Relaxed point defects in Hf5BGe3 (P63/mcm)

Each is one defect in a periodic cell, named by the atoms that it adds and removes. Nearby atoms may have rearranged, and its site needn't be the most stable one. Unless it was free, the lattice is the bulk crystal's, which may come from another functional.

One interstitial O atom (B2Ge6Hf10O), relaxed in PBEsol with the lattice free:
19
Lattice="-0.0048 0.0494 5.6033 -4.0167 6.9855 0.0646 -8.034 -0.0007 0.0066" pbc="T T T"
B -7.989 0.03 0.023
Hf -4.025 2.296 0.032
Hf -6.093 0.015 1.43
Hf -0.987 1.699 1.444
Ge -2.466 4.244 1.378
Ge -6.43 2.757 1.476
Hf -4.99 5.39 1.526
Ge -3.267 0.101 1.625
Hf -3.954 2.406 2.836
Hf -8.153 4.643 2.815
B -8.018 0.066 2.855
Ge -5.688 4.107 3.93
Ge -4.835 0.062 4.185
Hf -1.907 0.076 4.236
Hf -7.057 1.737 4.244
Ge -1.604 2.819 4.294
Hf -11.067 5.355 4.254
O -6.189 5.382 5.451
Hf -8.073 4.7 5.639
